Relaxed structures from a DFT study of interstitial N at the coincidence interface of RuAl(110) with Si-terminated 3C-SiC(111)

They can include metastable forms and reference structures, such as a clean host or a free molecule. Learned potentials proposed many of the starting structures, and made any amorphous part.

A periodic cell (Al64NRu64), relaxed in r2SCAN:
129
Lattice="11.9321 0 0 0 11.9321 0 0 0 11.9321" pbc="T T T"
Al 4.485 1.486 1.526
Al 7.459 1.486 1.481
Al 10.431 1.486 1.526
Al 1.492 4.477 1.526
Al 4.477 4.47 1.495
Al 7.459 4.459 1.476
Al 10.44 4.471 1.495
Al 1.492 7.452 1.482
Al 4.465 7.451 1.477
Al 7.458 7.452 1.477
Al 10.452 7.453 1.477
Al 1.492 10.427 1.526
Al 4.477 10.434 1.495
Al 7.459 10.445 1.476
Al 10.439 10.433 1.495
Al 1.492 1.486 1.824
Ru 3.011 3.005 3.023
Ru 5.973 2.981 2.986
Ru 8.944 2.981 2.987
Ru 11.905 3.005 3.023
Ru 2.986 5.965 2.986
Ru 5.971 5.963 2.969
Ru 8.947 5.964 2.969
Ru 11.929 5.966 2.986
Ru 2.987 8.938 2.986
Ru 5.97 8.94 2.969
Ru 8.946 8.94 2.97
Ru 11.93 8.938 2.986
Ru 3.012 11.9 3.023
Ru 5.973 11.923 2.986
Ru 8.944 11.923 2.986
Ru 11.906 11.899 3.023
Al 1.492 1.486 4.521
Al 4.491 1.486 4.488
Al 7.458 1.486 4.476
Al 10.426 1.486 4.488
Al 1.492 4.483 4.488
Al 4.498 4.491 4.485
Al 7.459 4.479 4.469
Al 10.419 4.491 4.485
Al 1.492 7.452 4.475
Al 4.486 7.451 4.468
Al 7.458 7.452 4.457
Al 10.431 7.452 4.468
Al 1.492 10.421 4.488
Al 4.498 10.413 4.485
Al 7.458 10.425 4.469
Al 10.419 10.413 4.485
Ru 2.998 2.991 5.964
Ru 5.978 2.983 5.964
Ru 8.939 2.983 5.964
Ru 11.919 2.991 5.964
Ru 2.99 5.971 5.964
Ru 5.978 5.973 5.964
Ru 8.939 5.973 5.964
Ru 11.927 5.971 5.964
Ru 2.99 8.932 5.963
Ru 5.978 8.931 5.963
Ru 8.938 8.931 5.963
Ru 11.927 8.933 5.963
Ru 2.998 11.913 5.964
Ru 5.978 11.921 5.964
Ru 8.939 11.92 5.964
Ru 11.919 11.913 5.964
Al 1.493 1.486 7.406
Al 4.491 1.486 7.439
Al 10.426 1.486 7.439
Al 1.492 4.483 7.439
Al 4.498 4.491 7.442
Al 10.419 4.491 7.442
Al 1.492 10.421 7.439
Al 4.498 10.413 7.442
Al 10.419 10.413 7.442
Al 7.458 1.486 7.452
Al 7.459 4.479 7.458
Al 1.492 7.452 7.452
Al 4.485 7.452 7.459
Al 7.459 7.452 7.47
Al 10.431 7.452 7.46
Al 7.458 10.425 7.458
Ru 3.011 3.005 8.904
Ru 5.973 2.981 8.941
Ru 8.944 2.981 8.941
Ru 11.905 3.004 8.904
Ru 2.986 5.966 8.941
Ru 11.93 5.966 8.941
Ru 2.987 8.938 8.941
Ru 11.93 8.939 8.941
Ru 3.012 11.899 8.904
Ru 5.973 11.923 8.941
Ru 8.944 11.923 8.941
Ru 11.905 11.899 8.904
Ru 5.971 5.964 8.958
Ru 8.947 5.964 8.958
Ru 5.97 8.94 8.958
Ru 8.946 8.94 8.958
Al 1.492 1.486 10.104
Al 4.486 1.486 10.401
Al 7.458 1.486 10.446
Al 10.431 1.486 10.401
Al 1.492 4.477 10.401
Al 4.477 4.471 10.432
Al 10.44 4.47 10.432
Al 1.493 7.452 10.445
Al 1.493 10.427 10.401
Al 4.477 10.433 10.432
Al 10.44 10.434 10.432
Al 7.458 4.459 10.451
Al 4.465 7.451 10.451
Al 7.459 7.452 10.45
Al 10.452 7.453 10.45
Al 7.458 10.445 10.451
Ru 0.007 0.002 11.93
Ru 2.977 0.002 11.93
N 1.492 1.486 11.93
Ru 0.008 2.969 11.929
Ru 2.978 2.97 11.93
Ru 5.943 2.974 11.93
Ru 8.973 2.974 11.929
Ru 0.005 5.937 11.929
Ru 2.979 5.936 11.93
Ru 5.966 5.96 11.93
Ru 8.951 5.96 11.929
Ru 5.965 8.944 11.93
Ru 8.951 8.944 11.93
Ru 0.006 8.968 11.93
Ru 2.98 8.967 11.93
Ru 5.944 11.93 11.93
Ru 8.974 11.93 11.93

A periodic cell (Al78C80NRu78Si80), relaxed in r2SCAN with the first 66 atoms held:
317
Lattice="-8.9482 8.4365 0 -5.9655 -12.6547 0 -0.5415 -0.1772 22.9711" pbc="T T T"
Si -8.289 -10.577 20.204
Si -5.266 -9.76 20.234
Si -10.53 -8.459 20.198
Si -4.512 -6.818 20.2
Si -12.781 -6.377 20.186
Si -9.772 -5.571 20.23
Si -6.78 -4.674 20.187
Si -14.988 -4.277 20.176
Si -3.815 -3.89 20.176
Si -11.979 -3.455 20.225
Si -9.026 -2.583 20.207
Si -6.049 -1.75 20.206
Si -3.044 -0.958 20.249
Si -11.249 -0.465 20.199
Si -8.294 0.38 20.213
Si -5.274 1.254 20.211
Si -10.504 2.497 20.154
Si -7.533 3.328 20.23
Si -9.776 5.386 20.202
Si -7.515 -7.658 20.253
C -7.003 -9.369 20.807
C -9.242 -7.257 20.842
C -3.278 -5.556 20.793
C -11.516 -5.171 20.834
C -8.513 -4.281 20.769
C -5.529 -3.414 20.829
C -2.553 -2.675 20.818
C -10.742 -2.168 20.755
C -12.961 -0.067 20.777
C -10.011 0.809 20.804
C -7.011 1.589 20.839
C -9.258 3.713 20.79
C -6.299 4.602 20.774
C -8.579 6.693 20.828
C -6.235 -6.356 20.936
C -13.73 -3.068 20.883
C -7.768 -1.312 20.882
C -4.812 -0.457 20.858
C -1.851 0.372 20.894
C -4.04 2.533 20.858
Ru -6.372 -0.106 22.499
Ru -6.388 -4.475 22.636
Ru -15.377 -4.432 22.608
Ru -3.488 -0.151 22.619
Ru -9.481 -8.559 22.699
Ru -6.478 -8.618 22.744
Ru -3.326 -4.41 22.695
Ru -9.369 -4.341 22.678
Ru -9.439 -0.077 22.74
Al -11.008 1.851 22.734
Al -10.937 -6.439 22.801
Ru -12.351 -4.352 22.76
Al -4.968 -2.362 22.795
Al -2.024 -2.256 22.817
Al -10.909 -2.214 22.808
Al -7.884 -2.237 22.832
Al -7.847 1.945 22.787
Ru -6.439 4.141 22.818
Al -7.944 6.161 22.79
Al -7.885 -10.7 22.891
Al -7.975 -6.51 22.857
Al -4.991 -6.472 22.894
Al -13.923 -2.303 22.874
Ru -12.575 -0.149 22.872
Al -4.851 2.02 22.853
Ru -9.382 3.953 22.886
Al -7.367 -4.174 1.829
Al -4.386 -4.195 1.834
Ru -5.877 -2.076 1.833
Al -4.416 0.029 1.846
Ru -5.874 2.139 1.85
Ru -8.897 2.191 1.817
Ru -8.882 6.333 1.834
Ru -5.9 -10.535 1.91
Al -10.316 -8.399 1.902
Al -7.41 -8.4 1.863
Ru -11.856 -6.291 1.895
Ru -8.894 -6.259 1.887
Ru -5.914 -6.293 1.928
Al -13.355 -4.193 1.898
Al -10.399 -4.16 1.909
Ru -8.866 -2.075 1.858
Ru -2.93 -2.053 1.86
Ru -11.869 -2.05 1.888
Al -10.33 0.029 1.901
Al -7.369 0.037 1.853
Al -1.392 0.011 1.884
Ru -11.864 2.115 1.901
Ru -2.89 2.108 1.903
Al -4.473 -8.409 1.983
Al -10.451 4.266 1.951
Al -7.346 4.261 1.984
Ru -5.888 0.039 3.948
Al -7.364 -10.521 4.031
Ru -8.857 -8.406 3.984
Ru -5.914 -8.406 4.022
Al -10.365 -6.284 4.005
Al -7.391 -6.281 4.01
Al -4.403 -6.292 4.032
Ru -14.837 -4.191 3.992
Ru -11.871 -4.178 3.998
Ru -8.869 -4.167 3.967
Ru -5.883 -4.17 3.957
Ru -2.939 -4.176 4
Al -13.35 -2.066 4.032
Al -10.372 -2.058 3.992
Al -7.377 -2.06 3.978
Al -4.391 -2.062 3.998
Al -1.42 -2.075 3.994
Ru -2.898 0.03 3.98
Ru -11.857 0.05 4.013
Ru -8.871 0.058 3.966
Al -4.394 2.143 3.995
Al -10.367 2.156 4.003
Al -7.4 2.156 3.966
Ru -8.894 4.258 3.994
Ru -5.872 4.256 3.989
Al -7.398 6.357 3.991
Al -7.379 -4.164 6.049
Al -4.383 0.036 6.048
Al -7.38 0.05 6.05
Al -10.361 -8.391 6.069
Al -7.369 -8.402 6.108
Al -4.397 -8.382 6.123
Ru -11.875 -6.267 6.098
Ru -8.857 -6.281 6.099
Ru -5.896 -6.285 6.141
Al -13.363 -4.16 6.107
Al -10.358 -4.168 6.054
Al -4.402 -4.172 6.106
Ru -8.884 -2.051 6.088
Ru -5.88 -2.07 6.092
Ru -2.887 -2.068 6.144
Ru -11.848 -2.046 6.143
Al -1.407 0.041 6.109
Al -10.367 0.067 6.09
Ru -2.897 2.134 6.104
Ru -11.855 2.176 6.142
Ru -8.877 2.18 6.116
Ru -5.905 2.157 6.068
Al -10.375 4.27 6.104
Al -7.387 4.272 6.058
Ru -8.878 6.373 6.138
Ru -5.878 -10.5 6.16
Ru -8.877 -4.158 8.139
Al -7.389 -2.054 8.144
Ru -5.841 0.031 8.118
Ru -8.867 0.096 8.14
Al -4.434 2.166 8.106
Ru -5.912 4.306 8.149
Al -7.388 -10.513 8.231
Ru -8.867 -8.398 8.156
Al -10.344 -6.272 8.152
Ru -14.844 -4.191 8.245
Ru -11.832 -4.152 8.169
Ru -5.927 -4.21 8.189
Al -4.38 -2.104 8.224
Al -10.365 -2.012 8.236
Ru -2.918 0.005 8.227
Al -7.344 2.179 8.204
Ru -8.852 4.316 8.209
Ru -5.885 -8.353 8.252
Al -7.406 -6.294 8.272
Al -4.408 -6.267 8.283
Ru -2.896 -4.157 8.262
Al -1.407 -2.057 8.331
Al -13.308 -2.032 8.277
Ru -11.85 0.121 8.258
Al -10.356 2.198 8.279
Al -7.383 6.42 8.281
Al -10.386 -8.366 10.102
Al -7.127 0.061 10.148
Al -7.433 -8.471 10.189
Al -4.504 -4.192 10.151
Al -13.234 -4.082 10.188
Al -7.507 -4.148 10.183
Al -10.286 -4.039 10.19
Al -10.251 4.261 10.207
Al -7.345 4.327 10.193
Al -4.42 -8.404 10.285
Ru -5.926 -2.102 10.266
Ru -8.824 -1.979 10.277
Al -4.407 -0.087 10.266
Al -10.397 0.139 10.275
Al -1.486 0.074 10.255
Ru -2.984 2.13 10.322
Ru -5.734 2.156 10.338
Ru -5.876 -10.508 10.355
Ru -11.797 -6.257 10.352
Ru -9.027 -6.265 10.366
Ru -8.802 2.212 10.364
Ru -11.8 -2.016 10.456
Ru -11.966 2.246 10.649
Ru -6.077 -6.269 10.819
Ru -8.811 6.598 10.797
Ru -2.885 -2.296 10.863
N -8.657 0.158 11.146
Si -10.435 2.399 12.549
Si -8.317 -10.552 12.599
Si -5.376 -9.776 12.586
Si -4.52 -6.834 12.611
Si -12.743 -6.407 12.553
Si -9.759 -5.529 12.572
Si -15.015 -4.211 12.629
Si -12.004 -3.307 12.613
Si -9.025 -2.555 12.633
Si -6.075 -1.678 12.601
Si -5.375 1.301 12.615
Si -7.619 3.215 12.575
Si -10.582 -8.532 12.662
Si -7.605 -7.593 12.65
Si -6.795 -4.644 12.681
Si -3.861 -3.793 12.652
Si -3.129 -0.785 12.711
Si -11.347 -0.593 12.654
Si -9.819 5.428 12.654
Si -8.377 0.307 12.836
C -3.292 -5.519 13.147
C -6.297 -6.367 13.204
C -11.52 -5.078 13.189
C -2.594 -2.532 13.217
C -6.362 4.544 13.243
C -8.53 6.702 13.175
C -7.087 -9.29 13.283
C -9.334 -7.232 13.281
C -8.533 -4.265 13.286
C -5.56 -3.393 13.301
C -13.761 -2.998 13.302
C -4.849 -0.401 13.299
C -13.062 -0.083 13.284
C -1.829 0.413 13.291
C -10.108 0.742 13.348
C -7.114 1.591 13.345
C -4.083 2.483 13.348
C -9.324 3.743 13.269
C -10.732 -2.183 13.4
C -7.779 -1.338 13.382
Si -3.31 -5.55 15.116
Si -11.526 -5.105 15.119
Si -6.328 4.575 15.141
Si -8.546 6.695 15.131
Si -7.071 -9.31 15.171
Si -9.304 -7.226 15.175
Si -6.297 -6.382 15.157
Si -8.54 -4.263 15.172
Si -5.565 -3.41 15.18
Si -13.767 -2.996 15.173
Si -2.602 -2.558 15.161
Si -10.764 -2.167 15.23
Si -7.789 -1.324 15.227
Si -4.834 -0.429 15.183
Si -13.037 -0.067 15.168
Si -1.835 0.399 15.179
Si -10.069 0.775 15.204
Si -7.07 1.634 15.203
Si -4.072 2.489 15.208
Si -9.306 3.74 15.153
C -5.044 -5.122 15.744
C -11.046 4.174 15.744
C -6.553 -11.004 15.798
C -8.789 -8.901 15.828
C -5.811 -8.065 15.797
C -11.045 -6.8 15.764
C -8.032 -5.967 15.776
C -13.27 -4.703 15.759
C -10.274 -3.873 15.817
C -7.285 -3.019 15.83
C -4.318 -2.138 15.787
C -12.517 -1.748 15.812
C -1.333 -1.317 15.761
C -9.525 -0.9 15.844
C -6.551 -0.046 15.846
C -3.562 0.795 15.827
C -11.799 1.21 15.787
C -8.812 2.055 15.802
C -5.817 2.901 15.808
C -8.059 5.006 15.765
Si -6.549 -11.004 17.685
Si -8.784 -8.894 17.71
Si -5.798 -8.072 17.7
Si -11.035 -6.801 17.669
Si -8.03 -5.968 17.687
Si -5.047 -5.125 17.657
Si -13.263 -4.697 17.663
Si -10.273 -3.863 17.705
Si -7.287 -3.009 17.701
Si -4.313 -2.155 17.686
Si -12.508 -1.744 17.696
Si -1.332 -1.326 17.679
Si -9.526 -0.893 17.705
Si -6.545 -0.037 17.716
Si -3.561 0.798 17.709
Si -11.778 1.205 17.676
Si -8.787 2.053 17.684
Si -5.804 2.914 17.689
Si -11.034 4.164 17.657
Si -8.048 4.999 17.672
C -8.278 -10.599 18.324
C -5.288 -9.773 18.322
C -10.522 -8.479 18.298
C -7.516 -7.64 18.341
C -4.556 -6.804 18.306
C -12.778 -6.384 18.289
C -9.772 -5.559 18.318
C -6.772 -4.71 18.297
C -15.007 -4.27 18.29
C -3.816 -3.854 18.276
C -12.019 -3.448 18.312
C -9.011 -2.59 18.319
C -6.039 -1.738 18.325
C -3.065 -0.904 18.337
C -11.26 -0.477 18.297
C -8.279 0.366 18.326
C -5.287 1.228 18.329
C -10.527 2.471 18.272
C -7.536 3.306 18.311
C -9.781 5.417 18.287

A periodic cell (Al78C80NRu78Si80), relaxed in r2SCAN with the first 66 atoms held:
317
Lattice="-8.9482 8.4365 0 -5.9655 -12.6547 0 -0.5415 -0.1772 22.9711" pbc="T T T"
Si -8.289 -10.577 20.204
Si -5.266 -9.76 20.234
Si -10.53 -8.459 20.198
Si -4.512 -6.818 20.2
Si -12.781 -6.377 20.186
Si -9.772 -5.571 20.23
Si -6.78 -4.674 20.187
Si -14.988 -4.277 20.176
Si -3.815 -3.89 20.176
Si -11.979 -3.455 20.225
Si -9.026 -2.583 20.207
Si -6.049 -1.75 20.206
Si -3.044 -0.958 20.249
Si -11.249 -0.465 20.199
Si -8.294 0.38 20.213
Si -5.274 1.254 20.211
Si -10.504 2.497 20.154
Si -7.533 3.328 20.23
Si -9.776 5.386 20.202
Si -7.515 -7.658 20.253
C -7.003 -9.369 20.807
C -9.242 -7.257 20.842
C -3.278 -5.556 20.793
C -11.516 -5.171 20.834
C -8.513 -4.281 20.769
C -5.529 -3.414 20.829
C -2.553 -2.675 20.818
C -10.742 -2.168 20.755
C -12.961 -0.067 20.777
C -10.011 0.809 20.804
C -7.011 1.589 20.839
C -9.258 3.713 20.79
C -6.299 4.602 20.774
C -8.579 6.693 20.828
C -6.235 -6.356 20.936
C -13.73 -3.068 20.883
C -7.768 -1.312 20.882
C -4.812 -0.457 20.858
C -1.851 0.372 20.894
C -4.04 2.533 20.858
Ru -6.372 -0.106 22.499
Ru -6.388 -4.475 22.636
Ru -15.377 -4.432 22.608
Ru -3.488 -0.151 22.619
Ru -9.481 -8.559 22.699
Ru -6.478 -8.618 22.744
Ru -3.326 -4.41 22.695
Ru -9.369 -4.341 22.678
Ru -9.439 -0.077 22.74
Al -11.008 1.851 22.734
Al -10.937 -6.439 22.801
Ru -12.351 -4.352 22.76
Al -4.968 -2.362 22.795
Al -2.024 -2.256 22.817
Al -10.909 -2.214 22.808
Al -7.884 -2.237 22.832
Al -7.847 1.945 22.787
Ru -6.439 4.141 22.818
Al -7.944 6.161 22.79
Al -7.885 -10.7 22.891
Al -7.975 -6.51 22.857
Al -4.991 -6.472 22.894
Al -13.923 -2.303 22.874
Ru -12.575 -0.149 22.872
Al -4.851 2.02 22.853
Ru -9.382 3.953 22.886
Al -7.375 -4.185 1.827
Al -4.397 -4.206 1.831
Ru -5.885 -2.087 1.833
Al -4.427 0.018 1.847
Ru -5.882 2.125 1.848
Ru -8.906 2.178 1.816
Ru -8.892 6.32 1.831
Ru -5.911 -10.548 1.907
Al -10.325 -8.412 1.901
Al -7.42 -8.411 1.86
Ru -11.865 -6.305 1.892
Ru -8.902 -6.272 1.886
Ru -5.924 -6.305 1.926
Al -13.368 -4.204 1.895
Al -10.409 -4.171 1.906
Ru -11.878 -2.061 1.887
Ru -8.874 -2.089 1.855
Ru -2.94 -2.065 1.859
Al -10.336 0.017 1.901
Al -7.38 0.026 1.856
Al -1.406 -0.001 1.884
Ru -11.874 2.101 1.898
Ru -2.899 2.095 1.902
Al -10.462 4.252 1.947
Al -4.487 -8.423 1.981
Al -7.356 4.246 1.982
Al -7.386 -10.547 4.029
Ru -8.875 -8.429 3.984
Ru -5.94 -8.43 4.018
Al -10.38 -6.308 3.999
Al -7.41 -6.304 4.007
Al -4.426 -6.319 4.029
Ru -14.863 -4.216 3.99
Ru -11.893 -4.203 3.989
Ru -8.887 -4.191 3.961
Ru -5.902 -4.195 3.952
Ru -2.963 -4.203 3.993
Al -13.379 -2.091 4.028
Al -10.392 -2.083 3.99
Al -7.395 -2.086 3.976
Al -4.41 -2.087 3.998
Al -1.445 -2.099 3.989
Ru -11.878 0.023 4.008
Ru -8.888 0.03 3.97
Ru -5.909 0.013 3.954
Ru -2.924 0.007 3.983
Al -10.388 2.129 3.996
Al -7.42 2.131 3.961
Al -4.416 2.118 3.993
Ru -8.916 4.234 3.986
Ru -5.89 4.233 3.987
Al -7.421 6.334 3.985
Al -10.387 -4.2 6.044
Al -7.401 -4.2 6.047
Al -7.42 4.234 6.043
Al -10.381 -8.424 6.064
Al -7.407 -8.438 6.112
Al -4.441 -8.421 6.108
Ru -11.898 -6.301 6.079
Ru -8.882 -6.312 6.096
Ru -5.928 -6.323 6.139
Al -13.4 -4.199 6.096
Al -4.431 -4.209 6.101
Ru -11.891 -2.083 6.129
Ru -8.911 -2.093 6.082
Ru -5.907 -2.106 6.091
Ru -2.92 -2.102 6.145
Al -10.395 0.021 6.093
Al -7.406 0.012 6.062
Al -4.425 0.001 6.067
Al -1.444 0.005 6.111
Ru -11.889 2.133 6.134
Ru -8.918 2.137 6.104
Ru -5.933 2.122 6.062
Ru -2.928 2.098 6.104
Al -10.414 4.23 6.088
Ru -8.919 6.334 6.125
Ru -5.92 -10.536 6.162
Al -10.379 -6.317 8.136
Ru -8.911 -4.215 8.123
Al -7.414 -2.109 8.134
Al -4.469 2.126 8.101
Ru -5.956 4.26 8.129
Ru -8.916 -8.44 8.171
Ru -5.952 -4.26 8.191
Ru -14.89 -4.224 8.237
Ru -11.867 -4.191 8.151
Ru -2.926 -4.2 8.248
Al -10.416 -2.064 8.211
Al -4.426 -2.144 8.227
Ru -8.901 0.021 8.174
Ru -5.897 -0.004 8.158
Ru -2.966 -0.037 8.235
Ru -11.916 0.062 8.222
Al -7.409 2.126 8.157
Ru -8.904 4.257 8.187
Al -7.415 6.408 8.221
Al -7.445 -10.554 8.253
Ru -5.935 -8.398 8.253
Al -7.442 -6.342 8.277
Al -4.444 -6.314 8.278
Al -13.364 -2.082 8.273
Al -1.446 -2.093 8.332
Al -10.396 2.121 8.264
Al -10.471 -8.434 10.106
Al -7.415 4.526 10.108
Al -7.481 -8.517 10.198
Al -4.502 -4.25 10.152
Al -7.545 -4.226 10.181
Al -13.275 -4.122 10.174
Al -10.331 -4.09 10.181
Al -7.324 -0.073 10.184
Al -10.452 0.001 10.21
Al -10.294 4.172 10.189
Al -4.465 -8.461 10.273
Ru -11.802 -6.253 10.348
Ru -5.978 -2.168 10.274
Ru -8.88 -2.08 10.268
Al -4.475 -0.17 10.286
Al -1.541 0.047 10.254
Ru -5.851 2.025 10.305
Ru -5.928 -10.563 10.375
Ru -9.076 -6.317 10.368
Ru -11.847 -2.082 10.444
Ru -8.852 1.947 10.394
Ru -3.085 2.082 10.357
Ru -11.97 2.144 10.577
Ru -6.089 -6.3 10.822
Ru -8.855 6.578 10.771
Ru -2.899 -2.321 10.853
N -7.375 3.098 11.191
Si -10.391 2.402 12.51
Si -8.281 -10.538 12.592
Si -5.354 -9.775 12.585
Si -4.481 -6.822 12.592
Si -12.708 -6.371 12.573
Si -9.731 -5.501 12.585
Si -14.997 -4.19 12.619
Si -3.838 -3.781 12.649
Si -11.987 -3.296 12.618
Si -9.021 -2.53 12.614
Si -6.055 -1.655 12.584
Si -11.312 -0.584 12.636
Si -5.352 1.33 12.63
Si -10.526 -8.454 12.711
Si -7.568 -7.572 12.659
Si -6.769 -4.622 12.675
Si -3.107 -0.776 12.7
Si -8.32 0.476 12.672
Si -9.786 5.432 12.653
Si -7.511 3.312 12.858
C -3.256 -5.502 13.141
C -6.258 -6.345 13.199
C -11.49 -5.052 13.21
C -2.566 -2.522 13.211
C -8.505 6.722 13.172
C -7.062 -9.274 13.286
C -9.281 -7.186 13.316
C -8.505 -4.231 13.284
C -5.538 -3.368 13.294
C -13.74 -2.989 13.312
C -7.774 -1.246 13.281
C -4.828 -0.384 13.292
C -13.032 -0.073 13.27
C -1.811 0.424 13.288
C -10.069 0.744 13.299
C -4.053 2.522 13.335
C -9.282 3.753 13.29
C -6.283 4.622 13.341
C -10.717 -2.169 13.4
C -7.052 1.642 13.435
Si -3.287 -5.536 15.105
Si -11.503 -5.083 15.135
Si -8.528 6.708 15.134
Si -7.051 -9.296 15.172
Si -9.272 -7.197 15.201
Si -6.272 -6.366 15.152
Si -8.52 -4.241 15.169
Si -5.548 -3.391 15.171
Si -13.75 -2.986 15.177
Si -2.584 -2.548 15.158
Si -10.749 -2.152 15.227
Si -7.782 -1.276 15.174
Si -4.815 -0.418 15.18
Si -13.015 -0.056 15.156
Si -1.818 0.409 15.176
Si -10.036 0.78 15.174
Si -4.049 2.51 15.21
Si -9.293 3.752 15.174
Si -6.279 4.615 15.21
Si -7.039 1.642 15.254
C -5.024 -5.104 15.738
C -6.538 -10.993 15.799
C -8.767 -8.883 15.834
C -5.789 -8.052 15.792
C -11.008 -6.766 15.806
C -8.003 -5.941 15.785
C -13.253 -4.692 15.766
C -10.253 -3.852 15.822
C -7.272 -2.981 15.798
C -4.3 -2.126 15.784
C -12.501 -1.735 15.812
C -1.318 -1.307 15.76
C -9.506 -0.885 15.829
C -3.545 0.81 15.822
C -11.771 1.22 15.767
C -8.796 2.063 15.811
C -5.786 2.921 15.837
C -11.03 4.187 15.751
C -8.039 5.021 15.78
C -6.53 -0.042 15.853
Si -6.539 -10.997 17.685
Si -8.769 -8.885 17.715
Si -5.784 -8.063 17.697
Si -11.016 -6.783 17.692
Si -8.013 -5.953 17.692
Si -5.035 -5.115 17.652
Si -13.253 -4.689 17.668
Si -10.26 -3.849 17.707
Si -7.278 -2.99 17.685
Si -4.302 -2.148 17.684
Si -12.497 -1.735 17.695
Si -1.322 -1.319 17.679
Si -9.513 -0.883 17.696
Si -6.534 -0.036 17.72
Si -3.551 0.806 17.707
Si -11.762 1.212 17.664
Si -8.78 2.059 17.689
Si -5.785 2.924 17.706
Si -11.026 4.172 17.66
Si -8.038 5.009 17.682
C -8.269 -10.592 18.325
C -5.279 -9.766 18.321
C -10.507 -8.467 18.309
C -7.503 -7.63 18.341
C -4.543 -6.796 18.3
C -12.768 -6.376 18.297
C -9.755 -5.543 18.328
C -6.761 -4.692 18.291
C -14.999 -4.264 18.291
C -3.807 -3.846 18.276
C -12.009 -3.44 18.313
C -9 -2.578 18.316
C -6.028 -1.733 18.325
C -3.056 -0.897 18.335
C -11.248 -0.469 18.292
C -8.269 0.372 18.326
C -5.277 1.232 18.332
C -10.52 2.477 18.273
C -7.526 3.312 18.314
C -9.774 5.425 18.291
